Relaxed structures: amorphous Si58Al28Zr14 oxynitride with 7% N

A learned potential made each cell by melting and quenching, and DFT then relaxed it at 0 K.

A cell of the glass, with its volume free (Al10N4O59Si20Zr5), relaxed in r2SCAN+rVV10:
98
Lattice="10.6894 0 0 0 10.6894 0 0 0 10.6894" pbc="T T T"
O 2.43 2.053 0.005
O 10.001 0.144 0.109
O 4.212 3.715 0.79
O 1.58 4.629 0.85
O 3.506 7.814 0.847
Si 2.536 3.354 0.88
O 0.943 8.557 0.891
Si 2.516 9.079 0.892
Si 0.055 5.288 1.031
N 9.618 3.993 1.217
O 8.408 7.395 1.317
Al 5.179 8.028 1.29
Si 9.669 0.365 1.662
O 8.115 0.971 1.656
O 4.558 1.229 1.758
O 5.968 6.61 2.029
O 2.811 10.144 2.086
O 0.11 6.381 2.242
O 10.538 1.617 2.311
Al 4.573 2.92 2.477
O 2.734 2.981 2.504
Si 7.498 6.835 2.504
Al 0.147 8.234 2.547
O 5.261 9.323 2.506
O 9.842 9.715 2.519
Si 9.834 3.068 2.581
Si 4.253 10.586 2.7
O 6.297 2.878 2.795
Si 7.404 1.666 2.928
O 8.123 5.567 3.312
O 1.731 8.238 3.401
O 8.529 2.734 3.518
O 0.126 3.904 3.608
O 7.142 7.991 3.719
O 6.879 0.56 3.918
Al 1.756 3.351 3.881
O 4.704 4.245 4.026
O 4.126 0.346 4.232
O 2.262 4.983 4.342
N 4.074 7.062 4.288
O 10.069 7.793 4.318
Zr 6.925 4.356 4.379
Al 7.205 9.673 4.492
Zr 0.249 5.926 4.594
Si 5.711 7.517 4.613
Si 3.794 5.428 4.741
Si 2.639 7.981 4.656
O 1.951 2.239 5.104
O 6.25 6.11 5.194
O 5.745 8.999 5.364
O 8.604 9.745 5.426
Si 9.879 8.831 5.62
O 1.726 7.049 5.685
O 0.514 9.832 5.713
O 3.164 8.987 5.849
Al 4.412 10.302 5.792
O 7.72 3.477 5.887
O 10.17 5.417 6.227
Si 2.59 2.157 6.545
O 3.742 5.49 6.458
O 3.983 2.961 6.656
O 2.7 0.517 6.777
O 5.275 0.611 6.884
O 9.754 2.209 6.992
O 9.791 7.954 6.958
Si 1.397 10.222 6.992
Si 8.339 2.959 7.301
Si 4.427 4.317 7.427
O 5.973 4.64 7.461
Zr 2.755 7.338 7.583
O 1.586 2.712 7.674
O 7.314 1.896 7.99
O 1.626 8.985 7.999
O 0.463 0.385 8.11
Si 0.188 2.032 8.141
Zr 9.904 6.325 8.125
Si 5.987 1 8.279
N 8.676 4.225 8.415
O 1.295 6.428 8.374
O 4.445 8.213 8.489
Al 7.071 5.033 8.757
O 6.456 10.169 8.774
O 7.8 6.596 8.945
O 3.923 4.332 8.973
Si 5.408 9.126 9.448
N 4.983 1.81 9.472
O 10.488 2.525 9.585
O 9.589 8.207 9.622
Zr 0.329 9.553 9.778
Si 4.971 3.448 9.962
Al 9.507 3.86 10.041
O 6.348 4.25 10.138
O 10.243 5.577 10.175
Al 8.049 7.668 10.3
O 2.305 10.138 10.31
O 6.305 8.169 10.495
Al 3.737 0.81 10.577
O 4.676 9.993 10.587

A cell of the glass, with its volume free (Al9N5O58Si21Zr5), relaxed in r2SCAN+rVV10:
98
Lattice="10.9488 0 0 0 10.9488 0 0 0 10.9488" pbc="T T T"
O 9.178 2.461 0.007
Si 5.533 1.447 0.223
Si 3.12 6.539 0.236
O 4.202 2.527 0.508
N 1.474 6.093 0.547
Zr 10.759 7.982 0.727
O 1.584 1.103 0.758
O 6.697 2.397 0.758
O 5.432 0.018 0.873
Al 2.371 2.666 0.896
N 4.142 5.256 0.865
O 0.892 3.672 1.034
O 3.592 7.899 1.025
Si 8.176 2.945 1.16
O 8.073 4.552 1.231
Si 2.722 9.244 1.198
Zr 8.093 6.451 1.572
O 1.267 8.929 1.785
O 9.289 8.966 1.956
O 10.184 6.506 2.24
O 3.222 10.415 2.305
Al 1.864 0.63 2.489
Al 4.796 5.466 2.547
Al 5.018 10.775 2.532
Zr 0.607 5.133 2.597
O 6.283 6.315 2.57
O 2.641 2.27 2.655
O 8.47 2.455 2.684
O 5.099 1.458 3.138
O 5.426 9.267 3.225
O 10.624 3.687 3.502
Si 8.913 9.007 3.539
O 0.695 0.368 3.648
Si 3.972 2.462 3.659
O 4.326 4.076 3.653
N 8.091 7.493 3.715
Si 9.135 3.274 3.93
O 4.26 6.552 3.891
O 1.871 5.406 3.994
O 8.332 4.723 4.119
O 7.798 10.1 4.115
Zr 5.903 7.737 4.185
O 10.18 9.347 4.549
Al 3.362 5.343 4.808
Si 8.374 6.193 4.775
Si 0.425 10.366 4.899
O 3.523 2.023 5.115
O 9.118 2.418 5.263
O 1.731 9.498 5.318
O 9.655 6.571 5.643
O 5.816 0.065 5.703
Si 7.267 10.318 5.668
O 7.027 6.281 5.792
O 4.101 8.521 6.122
O 0.244 0.508 6.197
Al 4.586 1.164 6.215
O 7.039 8.721 6.184
O 8.382 0.075 6.547
Al 9.548 1.323 6.484
O 3.617 5.538 6.487
Si 2.874 9.503 6.452
O 3.115 0.173 6.816
Si 7.129 7.315 7.11
O 5.137 2.41 7.24
O 1.317 2.926 7.219
O 10.043 4.656 7.206
Si 10.021 6.302 7.216
Al 1.602 1.199 7.295
N 0.527 6.891 7.654
Zr 3.821 7.011 7.695
Si 0.023 3.572 7.929
O 5.774 7.195 7.947
O 2.336 8.802 7.855
O 9.976 2.218 8.031
N 8.517 6.944 8.065
O 10.693 9.577 8.171
Si 0.799 8.295 8.416
Si 5.869 2.653 8.62
O 7.445 2.838 8.615
O 1.591 0.843 8.999
O 8.704 0.251 9.233
Al 8.744 1.975 9.354
O 5.187 3.968 9.402
O 0.249 4.2 9.422
Si 9.783 10.077 9.444
O 5.507 1.355 9.569
O 3.392 6.54 9.59
Si 8.501 7.227 9.782
O 0.927 8.214 10.012
O 9.116 8.75 10.101
O 2.593 3.786 10.28
Si 1.429 0.098 10.383
O 10.86 10.512 10.624
Si 4.215 4.051 10.652
Si 1.153 4.647 10.654
O 9.604 6.44 10.705
O 2.658 10.035 10.719
O 7.219 7.096 10.76

A cell of the glass, with its volume free (Al10N4O59Si20Zr5), relaxed in r2SCAN+rVV10:
98
Lattice="10.7902 0 0 0 10.7902 0 0 0 10.7902" pbc="T T T"
O 9.505 2.921 0.013
O 6.017 5.148 0.075
O 2.827 1.567 0.164
Al 3.387 8.764 0.516
O 5.355 1.228 0.639
Si 0.997 6.613 0.627
O 0.003 7.861 0.612
Si 10.264 9.417 0.626
O 3.566 4.522 0.875
O 7.05 9.623 0.859
N 0.696 10.519 1.196
O 8.329 4.934 1.467
Si 6.741 5.031 1.522
O 1.371 3.331 1.6
Zr 8.606 2.963 1.997
O 6.406 3.487 2.005
O 9.335 9.622 1.965
O 1.58 6.233 2.108
Al 5.824 1.836 2.192
O 3.696 8.804 2.224
O 7.486 1.187 2.329
Al 2.541 4.677 2.275
Al 7.674 10.175 2.417
O 6.109 6.196 2.481
Al 1.146 2.43 3.063
O 4.545 1.77 3.343
N 10.215 1.894 3.313
O 6.241 9.656 3.287
Zr 0.02 10.48 3.258
O 3.665 5.689 3.361
O 0.979 8.722 3.374
Si 4.75 9.227 3.444
O 1.995 0.982 3.6
Si 5.147 6.197 3.773
O 8.413 3.649 3.873
O 2.02 3.783 3.859
Zr 2.245 7.408 3.867
O 8.866 10.209 4.224
Si 3.504 1.03 4.313
O 4.673 7.766 4.27
O 3.941 10.245 4.404
Si 9.489 2.756 4.646
O 1.198 6.065 4.822
O 5.886 5.462 4.981
Si 1.247 4.495 5.121
O 10.656 3.688 5.276
O 0.211 10.12 5.517
O 9.335 8.038 5.723
Si 9.336 9.678 5.676
O 3.402 1.698 5.788
O 2.421 8.511 5.768
O 8.81 1.931 5.856
O 1.984 4.167 6.524
Si 5.453 5.515 6.57
O 4.172 6.502 6.553
Si 1.272 9.405 6.572
Al 3.938 8.176 6.674
O 4.941 4.022 6.978
O 10.375 5.763 6.998
Si 9.994 7.289 7.036
O 6.577 0.972 7.095
N 8.807 10.361 7.134
Si 8.221 1.186 7.152
O 4.852 9.618 7.176
Zr 3.493 2.855 7.425
O 0.373 8.38 7.442
O 6.598 6.11 7.484
O 2.041 10.457 7.481
Al 0.854 4.794 7.854
Si 5.731 10.734 7.992
O 8.853 7.568 8.216
O 1.651 6.206 8.422
O 3.281 8.194 8.381
O 8.424 2.088 8.489
O 10.529 3.65 8.623
Al 8.616 9.327 8.647
Al 3.291 10.008 8.596
N 4.42 0.726 8.818
Al 7.63 6.311 8.85
O 2.211 3.57 8.852
O 6.803 9.856 8.994
Si 2.89 6.798 9.126
O 8.204 4.724 9.221
Si 9.05 3.388 9.266
O 4.112 5.777 9.343
O 4.638 3.163 9.693
O 0.7 1.249 9.757
O 7.128 7.507 10.024
O 9.544 9.708 10.029
O 2.522 9.932 10.234
Si 4.356 1.638 10.287
Zr 0.948 3.2 10.368
Si 4.55 4.653 10.425
O 4.832 8.817 10.406
Si 6.434 8.881 10.427
O 0.616 5.282 10.669
O 2.457 7.297 10.714
Si 1.603 0.417 10.768

A cell of the glass, with its volume free (Al11N5O61Si21Zr5), relaxed in r2SCAN+rVV10:
103
Lattice="11.1099 0 0 0 11.1099 0 0 0 11.1099" pbc="T T T"
Si 2.561 1.757 0.008
N 4.957 5.419 0.243
O 2.58 6.98 0.173
Si 7.583 10.408 0.464
O 8.226 0.822 0.593
O 0.431 4.878 0.612
N 3.484 3.022 0.705
Al 2.998 8.626 1.043
Al 6.914 1.984 1.112
O 2.223 0.678 1.177
O 10.441 2.635 1.178
Si 3.811 6.28 1.169
O 10.792 11.089 1.615
O 0.022 7.171 1.722
Al 9.569 1.283 1.789
O 8.947 5.36 1.897
O 4.175 7.66 1.901
O 1.526 9.252 1.878
O 8.052 2.891 2.048
O 7.727 9.848 1.979
Al 10.647 5.481 2.084
Si 1.193 10.926 2.085
Si 2.986 3.657 2.177
O 3.058 5.268 2.182
O 5.832 1.334 2.316
O 1.601 3.053 2.674
Si 8.05 4.352 2.74
O 6.544 4.865 2.913
Al 0.306 8.368 2.984
O 4.226 3.292 3.223
Si 8.469 10.316 3.345
N 8.913 0.78 3.48
Si 5 1.818 3.559
O 9.792 9.099 3.58
N 0.035 5.056 3.717
O 1.443 10.941 3.674
Si 0.813 3.633 4.032
Al 5.383 4.423 4.049
O 3.964 0.794 4.102
O 8.686 4.028 4.29
O 8.764 6.779 4.449
O 0.922 7.747 4.461
O 7.616 9.438 4.498
Al 9.177 2.197 4.639
O 10.905 2.52 4.655
O 5.889 2.713 4.724
Si 8.807 8.322 4.763
Al 2.607 0.107 4.92
Al 9.807 5.446 4.874
O 4.685 5.698 4.901
O 2.069 3.806 5.05
O 8.129 1.993 6.025
Si 0.875 7.355 6.011
O 1.87 1.087 6.181
Si 6.561 2.139 6.225
O 3.485 10.313 6.208
O 10.845 6.141 6.315
Si 5.125 6.323 6.297
O 9.265 8.551 6.27
O 5.716 0.793 6.425
Al 1.843 2.814 6.401
O 5.027 7.908 6.516
O 6.673 5.909 6.599
O 2.245 6.879 6.773
O 0.663 8.785 6.783
Zr 5.536 9.885 6.786
O 3.416 2.682 7.313
N 6.13 3.392 7.345
O 0.561 3.314 7.42
O 4.214 5.352 7.408
O 8.734 4.608 7.453
O 7.419 9.983 7.476
Si 7.159 4.787 7.677
Si 8.722 9.081 7.693
Zr 3.01 0.461 7.807
Si 4.523 3.757 7.842
Zr 10.648 4.698 8.132
Si 0.522 9.369 8.277
O 10.044 9.674 8.469
O 4.642 10.379 8.503
O 1.428 10.678 8.513
Zr 2.801 6.78 8.637
O 8.208 7.795 8.553
O 6.662 5.273 9.16
O 1.209 5.637 9.188
O 4.678 7.125 9.328
O 1.16 8.205 9.295
O 4.217 3.816 9.41
O 10.178 3.818 9.834
O 3.494 1.039 9.96
Si 5.829 6.298 10.128
Si 8.32 7.831 10.173
Al 4.584 10.673 10.254
O 9.695 7.015 10.431
O 1.245 2.473 10.493
O 8.426 9.375 10.665
Zr 0.489 6.808 10.816
O 6.958 7.239 10.812
Si 4.771 3.745 10.934
O 3.478 9.621 10.931
O 6.1 2.874 11.008
O 6.122 10.734 11.017
Si 11.105 3.379 11.069

A cell of the glass, with its volume free (Al10N4O61Si21Zr5), relaxed in r2SCAN+rVV10:
101
Lattice="11.1836 0 0 0 11.1836 0 0 0 11.1836" pbc="T T T"
O 10.621 3.099 0.147
Si 7.095 10.886 0.227
O 6.37 3.379 0.455
O 8.188 7.855 0.803
Al 9.202 2.082 0.891
Si 0.649 2.276 0.897
O 9.803 5.739 0.969
O 8.025 0.652 1.228
Si 3.005 10.139 1.255
O 1.439 10.533 1.268
Si 11.029 10.588 1.257
Si 2.451 7.02 1.357
O 2.985 8.539 1.381
O 6.447 9.994 1.458
N 10.75 1.093 1.615
O 0.906 6.763 1.736
O 1.648 2.962 1.94
Al 7.006 8.382 2.02
O 8.669 3.18 2.105
Si 10.696 6.136 2.264
O 5.841 7.202 2.347
O 3.349 6.273 2.471
O 3.801 10.764 2.508
O 10.388 9.978 2.615
Zr 7.321 0.244 3.239
O 10.923 4.777 3.154
O 9.922 7.179 3.178
Si 4.556 6.976 3.305
Si 7.739 3.374 3.374
Al 10.662 0.732 3.538
O 6.953 4.782 3.48
O 7.829 9.053 3.493
O 6.742 2.104 3.587
Al 1.678 3.013 3.641
Al 9.63 8.792 3.603
O 4.24 8.37 4.023
Al 4.285 10.054 4.007
O 9.006 0.538 4.058
O 11.173 2.469 4.111
O 0.858 11.093 4.255
Si 10.357 3.886 4.445
O 4.873 5.927 4.513
O 5.909 10.681 4.618
O 2.544 1.846 4.69
O 8.806 3.525 4.651
O 2.444 4.253 4.679
Si 6.381 5.466 4.843
O 1.476 7.181 5.081
Si 1.996 0.386 5.246
O 7.255 6.781 5.269
O 9.645 9.12 5.303
Al 1.358 5.458 5.397
O 3.393 10.738 5.377
O 11.032 4.638 5.676
Zr 7.365 8.633 5.734
Al 3.24 3.025 5.886
O 6.329 4.441 6.071
O 4.66 2.112 6.358
Zr 5.309 0.242 6.564
Si 1.587 7.624 6.643
O 1.422 0.621 6.727
O 5.646 9.036 6.668
Si 10.027 9.038 6.891
O 6.988 1.027 7.071
O 1.738 5.993 7.139
O 2.32 3.493 7.243
O 0.128 8.105 7.176
O 2.79 8.521 7.155
Zr 7 3.067 7.301
O 8.537 8.605 7.381
O 10.416 10.482 7.505
O 8.802 3.615 7.846
Si 0.397 0.32 7.94
Al 4.366 8.737 7.888
Si 1.946 4.708 8.205
O 10.884 1.669 8.451
O 4.792 10.442 8.478
O 0.57 4.466 8.993
O 3.262 5.132 9.016
O 1.325 10.93 9.145
Zr 10.164 3.278 9.207
N 6.291 3.459 9.203
O 4.411 7.58 9.159
O 3.578 1.338 9.252
Si 4.629 0.201 9.834
Si 3.878 6.294 9.953
O 9.498 7.355 9.992
Si 2.339 0.595 10.073
O 7.798 9.986 10.309
O 8.438 2.218 10.417
Si 6.777 2.332 10.411
N 6.062 0.776 10.543
Si 6.327 4.611 10.525
O 7.729 5.446 10.595
Al 9.106 8.925 10.615
O 5.141 5.645 10.731
O 1.542 1.709 10.875
N 3.466 10.747 10.912
O 2.698 6.541 11.028
Si 8.793 6.505 11.168
O 10.396 9.916 11.152

A cell of the glass, with its volume free (Al9N5O58Si21Zr5), relaxed in r2SCAN+rVV10:
98
Lattice="11.1636 0 0 0 11.1636 0 0 0 11.1636" pbc="T T T"
O 4.748 2.203 0.14
O 0.61 7.968 0.076
Al 0.61 1.145 0.169
O 10.132 1.797 0.214
O 7.406 1.654 0.258
O 3.794 4.786 0.413
Al 5.064 9.365 0.412
Si 10.907 9.245 0.586
O 8.628 3.936 0.728
O 5.608 10.919 0.768
O 6.648 5.789 0.954
N 0.752 10.531 0.957
O 4.574 8.014 1.319
Zr 4.77 6.063 1.484
Si 7.824 4.951 1.65
Zr 0.021 5.641 1.6
O 9.91 8.578 1.712
O 1.061 1.513 2.084
O 1.932 5.794 2.126
O 8.986 6.119 2.142
O 11.07 3.9 2.413
Si 0.891 11.044 2.535
O 7.177 4.101 2.856
Si 9.464 7.566 2.85
Si 0.755 2.739 3.162
O 4.123 5.31 3.335
O 8.429 1.76 3.391
O 2.246 3.377 3.393
Si 2.506 4.98 3.403
O 2.223 10.64 3.391
O 10.704 10.807 3.358
O 10.858 6.921 3.487
O 8.392 8.231 3.821
O 6.297 6.558 3.908
Si 7.553 2.958 3.976
Al 9.786 0.935 4.064
O 1.915 8.12 4.068
O 11.11 2.088 4.365
Si 2.564 9.537 4.516
O 6.171 2.511 4.683
Si 0.878 7.046 4.714
N 1.723 5.534 4.836
Si 7.333 7.434 4.769
O 4.166 9.433 4.782
Al 5.084 5.628 4.873
O 8.454 3.828 5.058
O 9.275 0.211 5.597
O 3.973 4.27 5.621
O 6.512 8.578 5.641
O 8.247 6.431 5.655
O 4.379 6.957 5.693
Si 4.863 8.453 5.876
Al 5.362 3.198 6.042
O 0.109 7.567 5.981
O 1.95 9.884 5.971
O 6.285 4.788 6.105
Si 7.941 4.913 6.13
Si 2.449 4.674 6.159
O 1.866 3.296 6.723
Al 10.215 0.929 6.924
Zr 7.997 10.321 6.866
O 9.778 2.544 7.055
O 8.795 8.595 7.12
O 6.101 10.975 7.12
O 0.806 0.869 7.21
O 5.181 2.284 7.444
O 2.533 5.726 7.386
Al 10.338 7.897 7.397
O 4.448 8.797 7.411
O 8.59 4.74 7.593
Zr 1.976 10.454 7.792
Si 5.199 0.792 8.048
N 9.269 0.007 8.224
O 3.574 0.387 8.186
Si 9.489 3.535 8.253
O 0.141 9.337 8.41
Zr 1.383 2.513 8.491
N 10.794 6.833 8.722
N 11.098 3.929 8.771
Si 3.016 5.488 8.91
Si 4.095 8.204 8.88
O 2.492 8.628 9.011
O 3.186 3.883 9.147
O 4.201 6.585 9.138
Si 10.397 10.541 9.245
O 5.885 0.725 9.498
O 8.638 2.957 9.494
Si 0.087 5.452 9.465
Al 0.957 7.823 9.525
O 0.513 0.409 9.609
O 1.722 5.974 9.803
O 4.992 8.989 9.921
O 1.886 2.309 10.647
O 9.891 9.762 10.567
Al 3.447 3.22 10.852
O 10.705 5.284 10.971
Si 5.908 1.117 11.073
Si 8.737 2.52 11.066
